Relaxed structures: amorphous Ni68N32

A learned potential made each cell by melting and quenching, and DFT then relaxed it at 0 K.

A cell of the glass, with its volume free (32 N and 68 Ni atoms), relaxed in r2SCAN:
100
Lattice="10.2103 0 0 0 10.2103 0 0 0 10.2103" pbc="T T T"
Ni 9.995 0.148 0.046
Ni 8.382 8.205 0.133
Ni 1.88 4.18 0.478
N 1.181 9.222 0.548
N 5.736 4.493 0.576
N 3.104 5.472 0.637
Ni 9.978 6.038 0.712
Ni 0.021 2.603 0.767
Ni 3.911 7.086 0.768
Ni 7.079 0.501 0.987
Ni 4.09 1.056 1.319
Ni 5.268 8.954 1.278
N 8.627 9.696 1.268
N 9.207 4.118 1.412
Ni 6.645 6.564 1.417
N 8.459 6.794 1.359
Ni 1.457 7.803 1.64
Ni 8.051 2.717 1.781
Ni 1.517 0.243 1.883
N 5.176 7.325 2.162
Ni 2.259 2.636 2.326
Ni 6.135 4.253 2.3
Ni 0.443 4.337 2.448
Ni 2.499 5.716 2.396
N 6.128 10.061 2.42
Ni 9.336 0.624 2.476
Ni 8.767 8.25 2.486
Ni 8.487 5.474 2.711
N 3.744 1.858 2.937
N 1.587 7.124 3.31
N 8.666 2.056 3.419
Ni 4.73 6.132 3.402
Ni 6.108 8.451 3.409
Ni 4.874 0.466 3.532
N 0.82 0.42 3.611
Ni 0.308 2.231 3.737
Ni 4.184 3.432 3.827
Ni 0.803 8.783 3.774
N 6.035 3.411 3.889
N 3.337 5.117 4.038
Ni 2.587 0.879 4.141
Ni 7.893 3.607 4.133
N 9.308 7.679 4.116
Ni 0.249 6.137 4.166
Ni 1.877 4.164 4.354
N 8.886 5.133 4.578
Ni 7.799 6.707 4.791
Ni 2.713 6.786 4.776
Ni 6.027 4.837 5.035
N 4.022 10.145 5.129
Ni 8.567 1.564 5.238
N 6.59 8.214 5.166
Ni 6.151 2.262 5.297
Ni 0.482 0.346 5.531
Ni 9.926 3.856 5.477
Ni 5.917 9.942 5.59
Ni 5.287 7.084 5.834
Ni 9.798 8.083 5.775
Ni 2.658 9.191 5.852
Ni 1.716 2.513 6.143
N 7.116 1.02 6.164
Ni 4.065 1.358 6.213
N 10.1 2.147 6.206
N 3.445 7.478 6.388
N 0.927 9.056 6.531
N 5.394 5.334 6.653
Ni 7.46 8.264 6.764
N 3.281 2.76 7.061
Ni 4.865 3.664 7.099
Ni 7.051 5.822 7.123
Ni 1.648 7.449 7.21
Ni 3.756 5.82 7.314
Ni 6.231 1.527 7.619
Ni 9.871 9.444 7.743
Ni 0.109 2.206 8.049
Ni 3.893 8.059 8.101
Ni 2.341 3.766 8.238
Ni 9.125 6.776 8.22
N 0.745 6.49 8.45
N 8.045 5.264 8.515
N 7.855 8.105 8.539
N 9.337 0.714 8.596
Ni 4.034 2.094 8.649
Ni 7.605 9.945 8.621
Ni 0.234 4.759 8.707
Ni 6.165 7.86 9.108
Ni 2.318 6.169 9.316
N 6.579 1.214 9.398
N 0.967 3.168 9.423
Ni 6.421 5.356 9.376
Ni 5.159 10.179 9.362
Ni 0.651 7.988 9.536
Ni 8.336 1.87 9.551
N 3.554 0.838 9.819
Ni 4.21 4.504 9.755
N 4.534 8.393 9.77
Ni 8.467 4.257 9.947
Ni 2.016 1.719 10.057
Ni 2.883 9.345 10.136
Ni 6.153 2.834 10.192

A cell of the glass, with its volume free (32 N and 68 Ni atoms), relaxed in r2SCAN:
100
Lattice="10.0827 0 0 0 10.0827 0 0 0 10.0827" pbc="T T T"
Ni 5.711 5.682 0.208
Ni 2.311 2.408 0.34
N 9.232 0.952 0.421
N 6.483 1.982 0.395
Ni 8.483 6.401 0.369
Ni 2.915 4.857 0.526
Ni 6.443 8.118 0.646
Ni 1.426 8.5 0.769
N 9.354 4.999 1.229
Ni 8.866 9.376 1.215
Ni 3.215 0.182 1.505
Ni 0.828 0.699 1.503
Ni 7.854 1.825 1.597
N 3.914 1.922 1.559
Ni 5.497 3.028 1.698
Ni 3.024 6.963 1.727
N 7.899 7.812 1.676
N 6.093 4.848 1.806
Ni 0.805 5.803 1.882
N 1.345 2.406 2.017
N 0.367 9.072 2.113
Ni 10.021 3.52 2.151
Ni 7.822 4.291 2.249
N 2.972 8.642 2.248
N 2.723 5.227 2.301
Ni 6.78 6.469 2.379
Ni 3.017 3.331 2.503
Ni 4.769 8.574 2.551
Ni 4.569 5.291 2.707
Ni 9.415 7.658 2.77
Ni 7.103 9.118 2.814
N 8.628 2.656 3.058
N 5.631 9.978 3.224
Ni 4.425 1.218 3.401
N 0.309 6.367 3.676
Ni 1.696 1.673 3.759
Ni 0.468 9.649 3.844
Ni 2.106 5.825 3.935
Ni 2.818 9.184 4.026
Ni 8.489 0.801 4.101
Ni 7.14 2.835 4.122
Ni 8.756 5.787 4.234
N 3.264 2.48 4.334
Ni 4.747 3.488 4.478
Ni 6.388 5.307 4.5
Ni 9.745 2.969 4.642
N 0.158 1.191 4.661
Ni 6.262 0.278 4.886
Ni 7.969 8.424 5.012
N 7.436 6.692 5.128
Ni 0.211 7.529 5.196
N 1.503 8.8 5.287
N 6.301 3.766 5.495
Ni 2.266 3.486 5.562
Ni 4.093 5.59 5.563
N 7.95 0.028 5.696
N 2.265 5.321 5.718
Ni 3.33 1.241 5.824
Ni 0.436 5.173 5.755
Ni 2.52 7.364 5.888
Ni 4.341 9.043 5.968
Ni 8.178 4.042 6.112
N 5.033 0.595 6.302
Ni 0.848 1.445 6.303
Ni 6.086 7.05 6.258
N 4.327 7.296 6.32
Ni 5.71 2.279 6.375
Ni 8.104 1.562 6.721
Ni 8.466 6.501 6.694
Ni 5.95 4.681 7.089
Ni 1.254 9.179 7.078
N 2.254 0.77 7.28
Ni 8.634 9.318 7.317
Ni 0.193 3.568 7.484
Ni 2.147 5.08 7.529
N 8.475 3.076 7.678
Ni 5.718 0.452 7.989
Ni 2.395 2.497 7.957
Ni 4.445 6.541 8.027
Ni 10.031 7.418 8.34
N 7.12 9.421 8.291
Ni 7.117 7.642 8.479
Ni 8.141 4.654 8.613
N 8.539 6.435 8.553
Ni 6.607 2.681 8.784
Ni 4.362 3.998 8.844
N 6.198 4.47 8.885
N 3.197 5.439 8.939
N 1.289 8.558 8.917
Ni 2.574 0.071 9.01
Ni 9.334 2.155 9.105
N 1.008 2.908 9.118
N 4.371 9.995 9.104
Ni 2.268 6.985 9.222
Ni 0.037 9.894 9.25
N 5.462 7.353 9.378
Ni 7.486 0.477 9.658
Ni 0.308 4.414 9.904
Ni 4.747 1.457 10.011
Ni 4.152 8.48 10.04

A cell of the glass, with its volume free (32 N and 68 Ni atoms), relaxed in r2SCAN:
100
Lattice="10.2392 0 0 0 10.2392 0 0 0 10.2392" pbc="T T T"
Ni 7.438 1.296 0.19
N 1.281 8.023 0.203
N 3.523 2.401 0.315
Ni 10.077 0.789 0.462
Ni 0.149 6.628 0.491
Ni 2.194 5.122 0.642
Ni 10.032 3.215 0.936
Ni 7.594 6.99 0.944
Ni 7.628 3.628 0.979
N 5.878 4.07 1.062
N 0.391 4.937 1.131
N 6.528 8.523 1.151
Ni 4.1 3.799 1.469
Ni 5.71 10.121 1.543
Ni 8.205 9.434 1.637
Ni 2.154 7.549 1.697
Ni 3.321 1.451 1.862
Ni 5.873 2.336 1.962
Ni 6.262 5.335 2.239
Ni 9.021 5.283 2.158
N 8.788 3.399 2.392
N 2.733 4.492 2.398
N 2.025 0.377 2.524
Ni 8.31 1.598 2.469
Ni 5.509 7.765 2.484
Ni 3.388 9.445 2.566
Ni 0.365 9.997 2.724
N 6.581 0.908 2.821
N 3.644 7.679 2.767
Ni 1.137 5.27 2.878
Ni 3.782 5.863 2.937
Ni 0.003 7.391 3.034
N 9.214 8.896 3.116
Ni 7.843 7.657 3.412
Ni 4.873 0.875 3.688
Ni 10.015 3.262 3.842
Ni 2.557 3.367 3.796
Ni 7.644 3.896 3.83
Ni 5.052 3.797 3.962
Ni 2.288 0.952 4.23
Ni 5.94 6.171 4.444
N 0.565 6.3 4.363
N 6.329 7.95 4.382
Ni 6.971 1.547 4.606
N 1.196 2.37 4.615
Ni 4.005 7.914 4.563
Ni 9.021 5.865 4.691
N 8.493 2.496 4.864
Ni 9.721 8.984 4.887
Ni 9.956 1.366 5.257
Ni 5.831 9.399 5.308
N 5.248 4.772 5.436
Ni 1.097 4.884 5.358
N 5.431 0.903 5.457
Ni 3.649 5.578 5.529
Ni 1.592 7.259 5.525
Ni 4.146 2.173 5.598
N 2.745 8.614 5.62
Ni 7.495 7.687 5.876
N 0.035 10.112 6.168
Ni 1.907 2.783 6.252
Ni 6.896 5.022 6.316
N 8.359 6.09 6.393
Ni 8.141 2.799 6.595
Ni 1.709 9.663 6.694
Ni 3.49 7.733 7.01
Ni 4.955 3.94 7.129
N 1.006 4.207 7.095
Ni 9.488 4.847 7.052
Ni 5.995 1.018 7.167
N 3.454 2.935 7.21
Ni 9.507 9.053 7.334
Ni 2.05 5.629 7.495
N 7.714 8.669 7.451
Ni 3.526 1.23 7.694
Ni 5.899 8.652 7.672
Ni 8.365 6.999 8.025
N 6.112 4.989 8.126
N 8.639 3.553 8.2
N 2.308 0.108 8.358
Ni 0.162 3.082 8.352
Ni 4.442 5.882 8.513
N 4.537 7.749 8.54
Ni 7.652 10.093 8.623
Ni 6.834 3.189 8.666
N 6.502 1.373 8.863
Ni 3.767 9.381 8.903
Ni 3.498 3.567 9.08
N 2.75 5.305 9.128
Ni 1.205 9.352 9.316
Ni 8.734 4.947 9.436
Ni 2.546 7.16 9.45
Ni 2.204 1.387 9.777
Ni 4.894 1.448 9.769
N 8.766 6.748 9.791
Ni 9.254 8.528 9.785
N 0.577 2.211 9.864
Ni 6.256 5.206 9.937
Ni 5.543 7.808 10.051
N 8.615 10.161 10.215

A cell of the glass, with its volume free (32 N and 68 Ni atoms), relaxed in r2SCAN:
100
Lattice="10.1923 0 0 0 10.1923 0 0 0 10.1923" pbc="T T T"
Ni 4.338 6.448 0.204
Ni 7.089 7.084 0.249
Ni 5.505 9.541 0.181
Ni 0.193 7.606 0.344
Ni 8.948 5.416 0.524
N 9.041 3.633 0.62
Ni 9.49 1.934 0.707
Ni 4.17 3.47 0.682
Ni 6.145 1.941 0.78
Ni 1.718 1.387 1.143
Ni 1.821 3.871 1.098
Ni 6.249 4.856 1.072
N 6.765 0.294 1.221
N 0.055 0.547 1.559
Ni 7.317 8.935 1.947
Ni 2.145 6.801 1.983
N 3.952 6.932 1.999
Ni 4.213 1.257 2.114
Ni 1.253 9.322 2.09
Ni 8.061 3.518 2.205
Ni 5.725 6.887 2.238
N 0.524 7.613 2.173
N 2.512 0.504 2.507
N 1.798 4.979 2.491
Ni 3.769 5.129 2.56
Ni 0.143 5.787 2.726
Ni 7.942 6.128 2.726
Ni 6.811 0.996 3.012
Ni 5.64 3.45 2.988
Ni 9.278 0.414 3.099
N 7.033 7.661 3.221
N 8.987 4.723 3.375
Ni 9.642 8.119 3.524
N 5.072 0.742 3.749
N 7.169 2.714 3.672
Ni 3.565 9.839 3.67
Ni 3.957 7.439 3.775
Ni 1.575 1.347 3.861
N 4.16 3.923 3.942
Ni 2.232 4 4.017
N 9.973 1.668 4.311
Ni 4.021 2.148 4.398
Ni 7.536 9.044 4.353
Ni 10.069 3.588 4.456
Ni 7.591 4.331 4.524
Ni 6.289 6.677 4.608
Ni 8.221 1.801 4.934
N 3.731 8.723 5.075
N 9.058 8.486 5.22
Ni 5.982 0.496 5.333
Ni 4.162 5.177 5.26
N 1.319 3.902 5.573
Ni 2.44 9.949 5.8
Ni 0.234 7.392 5.933
Ni 2.773 7.358 5.909
Ni 0.273 1.372 6.023
Ni 2.352 2.573 6.173
Ni 8.166 7.089 6.157
Ni 5.077 8.281 6.176
N 6.371 6.991 6.393
N 1.489 8.527 6.461
Ni 8.586 9.752 6.451
Ni 8.831 4.256 6.587
Ni 6.512 5.149 6.579
N 9.607 5.887 6.59
Ni 4.752 3.079 6.674
N 5.605 1.487 6.798
Ni 1.269 5.297 6.788
N 4.757 4.862 6.971
N 1.934 1.068 7.138
Ni 7.098 2.55 7.13
Ni 3.839 0.947 7.442
Ni 0.713 9.82 7.616
Ni 3.612 6.019 7.739
Ni 6.12 10.18 7.857
N 8.602 3.112 7.991
Ni 1.684 7.673 8.128
N 7.995 10.139 8.119
Ni 9.182 1.419 8.182
Ni 6.387 7.327 8.155
Ni 8.794 5.97 8.257
N 1.327 4.415 8.4
Ni 2.935 3.658 8.517
Ni 5.396 4.386 8.643
Ni 4.117 8.364 8.686
Ni 8.666 8.439 8.692
Ni 1.461 1.72 8.824
N 4.5 10.135 8.901
N 0.381 8.68 9.006
Ni 10.001 3.811 9.121
N 2.968 6.898 9.178
Ni 7.623 3.47 9.548
Ni 1.655 5.671 9.646
N 5.569 7.747 9.743
N 8.768 6.938 9.802
Ni 7.742 0.293 9.879
Ni 3.767 1.254 9.854
N 2.591 2.633 10.128
N 5.843 3.526 10.139
Ni 0.072 10.054 10.079

A cell of the glass, with its volume free (32 N and 68 Ni atoms), relaxed in r2SCAN:
100
Lattice="10.0129 0 0 0 10.0129 0 0 0 10.0129" pbc="T T T"
N 7.841 0.75 0.077
Ni 6.807 6.644 0.163
Ni 1.194 4.592 0.357
Ni 3.476 5.519 0.459
N 4.982 6.654 0.519
Ni 1.653 7.534 0.694
N 2.655 9.099 0.718
Ni 0.828 9.87 0.826
Ni 4.295 9.931 1.037
Ni 8.748 3.966 1.204
Ni 8.756 8.11 1.198
Ni 4.771 2.825 1.379
Ni 6.86 9.985 1.442
Ni 8.941 1.279 1.549
N 2.047 5.96 1.476
N 0.737 1.452 1.674
Ni 5.356 5.418 1.908
N 5.346 1.056 2.033
N 0.377 4.12 2.003
Ni 0.218 6.013 2.048
Ni 5.314 7.855 1.961
Ni 1.81 2.85 2.119
Ni 2.735 9.052 2.531
N 8.261 2.759 2.578
Ni 7.409 6.41 2.655
N 3.507 3.184 2.913
Ni 2.803 5.043 2.937
N 8.949 7.386 2.875
Ni 3.716 1.349 3.041
Ni 6.661 1.962 2.969
Ni 0.451 8.369 3.008
Ni 1.007 0.735 3.279
Ni 5.554 9.79 3.398
Ni 7.923 8.856 3.498
Ni 7.71 4.152 3.61
N 6.21 5.263 3.562
N 4.889 8.074 3.724
Ni 5.053 3.768 3.8
Ni 0.557 4.219 3.852
Ni 9.148 2.193 4.115
Ni 4.613 6.251 4.085
N 1.838 8.983 4.109
Ni 9.24 6.231 4.278
N 2.81 6.283 4.327
Ni 2.767 2.896 4.663
Ni 3.696 8.992 4.767
Ni 7.299 0.779 4.939
N 0.269 1.092 5.058
Ni 1.52 7.399 5.069
Ni 6.08 8.06 5.106
Ni 4.944 1.447 5.31
N 0.412 5.309 5.338
Ni 1.964 0.408 5.419
Ni 6.679 5.619 5.448
N 7.615 9.041 5.377
Ni 6.723 3.136 5.51
Ni 2.258 5.142 5.633
Ni 9.362 9.684 5.757
Ni 8.92 4.356 5.908
N 3.715 0.302 6.087
Ni 0.789 2.499 6.126
Ni 8.345 7.578 6.201
N 0.208 8.057 6.275
N 2.482 3.464 6.43
Ni 4.231 6.758 6.407
N 6.606 1.575 6.467
Ni 4.238 4.121 6.635
N 8.144 5.841 6.634
Ni 8.416 2.04 6.922
N 5.457 5.414 6.893
Ni 6.69 9.706 6.969
Ni 3.237 1.802 7.063
Ni 0.127 6.291 7.148
Ni 1.464 8.759 7.351
Ni 4.019 9.108 7.411
Ni 5.866 2.65 7.73
N 0.013 2.223 7.833
Ni 7.108 4.857 7.768
N 3.704 7.387 8.078
Ni 1.619 3.31 8.34
Ni 2.229 6.354 8.41
Ni 9.344 3.741 8.55
N 5.717 9.623 8.505
N 0.771 5.131 8.571
Ni 4.857 5.897 8.562
N 0.79 9.742 8.806
Ni 9.37 0.876 8.945
N 2.827 1.98 8.878
Ni 4.672 1.035 8.963
Ni 9.831 8.241 8.995
Ni 2.509 0.202 9.204
Ni 3.883 3.437 9.22
Ni 7.371 9.124 9.271
Ni 4.989 8.209 9.424
N 7.894 4.417 9.505
Ni 9.199 5.921 9.481
N 8.272 7.513 9.545
Ni 7.523 2.441 9.57
N 5.574 2.569 9.657
Ni 6.112 4.317 9.943

A cell of the glass, with its volume free (32 N and 68 Ni atoms), relaxed in r2SCAN:
100
Lattice="10.058 0 0 0 10.058 0 0 0 10.058" pbc="T T T"
Ni 8.497 8.984 0.193
Ni 8.378 3.376 0.361
Ni 0.856 3.808 0.642
N 4.998 4.043 0.82
Ni 9.099 5.685 0.803
N 6.707 8.478 0.774
Ni 6.585 5.013 0.87
N 2.026 2.427 1.07
Ni 2.086 6.05 1.118
Ni 3.378 8.475 1.053
Ni 0.863 9.09 1.202
Ni 3.229 3.821 1.3
Ni 8.048 1.177 1.381
Ni 5.886 10.001 1.373
Ni 5.489 7.315 1.575
Ni 2.845 0.879 1.656
Ni 0.511 1.812 1.907
Ni 5.511 2.578 1.942
Ni 7.88 7.508 1.94
N 9.245 8.745 1.92
N 8.932 2.605 2.117
N 1.978 7.707 2.068
N 6.754 6.125 2.403
N 6.551 1.169 2.549
Ni 0.161 7.205 2.489
N 2.835 5.079 2.661
Ni 9.43 4.147 2.762
Ni 3.449 6.822 2.947
Ni 9.57 10.052 3.109
Ni 4.333 9.256 3.204
Ni 6.052 4.701 3.279
N 2.835 0.424 3.516
N 0.044 5.661 3.488
Ni 1.877 8.869 3.492
N 4.971 3.314 3.629
Ni 7.96 1.985 3.71
Ni 3.842 1.9 3.839
Ni 1.489 4.569 3.948
Ni 8.305 6.028 3.894
Ni 6.188 7.161 3.891
Ni 6.087 0.536 4.263
Ni 1.351 1.289 4.269
Ni 3.832 4.68 4.263
N 5.63 8.808 4.435
N 9.578 1.22 4.503
Ni 0.41 6.795 4.888
Ni 4.326 7.734 5.177
N 6.836 1.888 5.281
Ni 5.286 2.965 5.434
N 7.367 6.704 5.361
Ni 3.109 10.015 5.366
Ni 9.807 2.712 5.51
N 2.396 4.826 5.53
Ni 9.531 9.747 5.5
Ni 6.029 5.507 5.717
Ni 2.566 3 5.766
N 0.188 8.17 5.945
Ni 7.535 3.357 6.122
N 2.999 8.348 6.182
Ni 6.617 8.377 6.177
Ni 8.454 5.6 6.308
Ni 0.818 4.774 6.424
Ni 2.633 6.452 6.404
N 7.935 9.64 6.419
Ni 6.757 0.907 6.845
N 9.252 3.925 6.828
N 5.787 4.092 6.815
Ni 1.509 8.989 6.991
Ni 1.264 1.486 7.214
Ni 4.15 1.504 7.157
Ni 0.017 7.055 7.314
Ni 4.006 9.042 7.501
N 2.731 2.587 7.559
Ni 4.086 3.917 7.623
Ni 5.092 6.686 7.599
N 6.501 7.727 7.917
Ni 8.891 9.883 7.944
Ni 8.926 2.434 7.983
N 3.546 5.744 8.078
N 0.705 0.106 8.209
N 5.57 1.468 8.305
Ni 6.657 4.571 8.308
Ni 9.57 4.849 8.545
Ni 7.856 6.75 8.616
N 9.12 8.089 8.594
Ni 2.043 5.005 8.791
Ni 2.93 7.307 8.923
Ni 6.969 0.848 9.298
Ni 2.108 9.743 9.278
Ni 2.506 2.308 9.369
Ni 5.556 8.366 9.394
N 3.739 8.933 9.36
Ni 4.453 0.587 9.496
Ni 5.308 2.848 9.529
N 8.513 1.732 9.617
N 7.905 5.061 9.574
Ni 0.412 7.277 9.597
Ni 0.07 0.91 9.736
Ni 4.466 5.413 9.709
N 0.719 5.479 9.97
